Relaxed crystal structures

BaAu3Ga (P4/nmm), relaxed in r2SCAN:
{"group": "P4/nmm", "origin": 2, "cell": {"a": 6.737, "c": 5.224}, "sites": [["Ba", "2a", 0.75, 0.25, 0], ["Au", "2c", 0.25, 0.25, 0.1849], ["Au", "4e", 0, 0, 0.5], ["Ga", "2c", 0.25, 0.25, 0.7071]]}

BaMgIn3 (I-4m2), relaxed in r2SCAN:
{"group": "I-4m2", "cell": {"a": 4.831, "c": 12.646}, "sites": [["Ba", "2a", 0, 0, 0], ["Mg", "2c", 0, 0.5, 0.25], ["In", "2d", 0, 0.5, 0.75], ["In", "4e", 0, 0, 0.3863]]}

BaCdIn3 (I-4m2), relaxed in r2SCAN:
{"group": "I-4m2", "cell": {"a": 4.87, "c": 12.422}, "sites": [["Ba", "2a", 0, 0, 0], ["Cd", "2c", 0, 0.5, 0.25], ["In", "2d", 0, 0.5, 0.75], ["In", "4e", 0, 0, 0.3847]]}

BaMgIn3 (I-4m2), relaxed in PBEsol:
{"group": "I-4m2", "cell": {"a": 4.772, "c": 12.535}, "sites": [["Ba", "2a", 0, 0, 0], ["Mg", "2c", 0, 0.5, 0.25], ["In", "2d", 0, 0.5, 0.75], ["In", "4e", 0, 0, 0.387]]}

BaGaAl3 (I4mm), relaxed in PBEsol:
{"group": "I4mm", "cell": {"a": 4.489, "c": 11.072}, "sites": [["Ba", "2a", 0, 0, 0], ["Al", "4b", 0, 0.5, 0.2526], ["Ga", "2a", 0, 0, 0.3828], ["Al", "2a", 0, 0, 0.6184]]}

BaMgTl3 (I-4m2), relaxed in PBEsol:
{"group": "I-4m2", "cell": {"a": 4.853, "c": 12.924}, "sites": [["Ba", "2a", 0, 0, 0], ["Mg", "2c", 0, 0.5, 0.25], ["Tl", "2d", 0, 0.5, 0.75], ["Tl", "4e", 0, 0, 0.3868]]}

BaIn3Sn (I4mm), relaxed in PBEsol:
{"group": "I4mm", "cell": {"a": 5.172, "c": 11.278}, "sites": [["Ba", "2a", 0, 0, 0], ["In", "4b", 0, 0.5, 0.2519], ["Sn", "2a", 0, 0, 0.382], ["In", "2a", 0, 0, 0.6318]]}

LiBaIn3 (I-4m2), relaxed in r2SCAN:
{"group": "I-4m2", "cell": {"a": 4.85, "c": 12.3}, "sites": [["Ba", "2a", 0, 0, 0], ["Li", "2c", 0, 0.5, 0.25], ["In", "2d", 0, 0.5, 0.75], ["In", "4e", 0, 0, 0.382]]}

BaIn3Al (I4mm), relaxed in PBEsol:
{"group": "I4mm", "cell": {"a": 4.857, "c": 11.616}, "sites": [["Ba", "2a", 0, 0, 0], ["In", "4b", 0, 0.5, 0.2546], ["Al", "2a", 0, 0, 0.3783], ["In", "2a", 0, 0, 0.6097]]}
